Relaxed crystal structures

Os2B3 (P63/mmc), relaxed in PBE:
{"group": "P6_3/mmc", "cell": {"a": 2.939, "c": 12.926}, "sites": [["Os", "4f", "1/3", "2/3", 0.1399], ["B", "4f", "1/3", "2/3", 0.5307], ["B", "2d", "1/3", "2/3", 0.75]]}

Re2B3 (P63/mmc), relaxed in PBE:
{"group": "P6_3/mmc", "cell": {"a": 2.908, "c": 13.35}, "sites": [["Re", "4f", "1/3", "2/3", 0.1403], ["B", "4f", "1/3", "2/3", 0.5264], ["B", "2d", "1/3", "2/3", 0.75]]}

Re2MnB3 (Cmcm), relaxed in PBE:
{"group": "Cmcm", "cell": {"a": 3.062, "b": 8.159, "c": 9.207}, "sites": [["Mn", "4c", 0, 0.14, 0.25], ["Re", "8f", 0, 0.142, 0.594], ["B", "4c", 0, 0.4531, 0.25], ["B", "8f", 0, 0.426, 0.5839]]}

Re2MnB3 (Cmcm), no spin, relaxed in PBE:
{"group": "Cmcm", "cell": {"a": 3.071, "b": 8.237, "c": 8.99}, "sites": [["Mn", "4c", 0, 0.1326, 0.25], ["Re", "8f", 0, 0.143, 0.5926], ["B", "4c", 0, 0.4543, 0.25], ["B", "8f", 0, 0.4258, 0.5858]]}

ReMnB (Pnma), relaxed in PBE:
{"group": "Pnma", "cell": {"a": 6.202, "b": 2.853, "c": 6.979}, "sites": [["Re", "4c", 0.0047, 0.25, 0.1677], ["Mn", "4c", 0.1535, 0.25, 0.5488], ["B", "4c", 0.7854, 0.25, 0.6607]]}

ReMnB (Pnma), no spin, relaxed in PBE:
{"group": "Pnma", "cell": {"a": 6.217, "b": 2.843, "c": 6.973}, "sites": [["Re", "4c", 0.0042, 0.25, 0.1678], ["Mn", "4c", 0.154, 0.25, 0.548], ["B", "4c", 0.7854, 0.25, 0.6615]]}
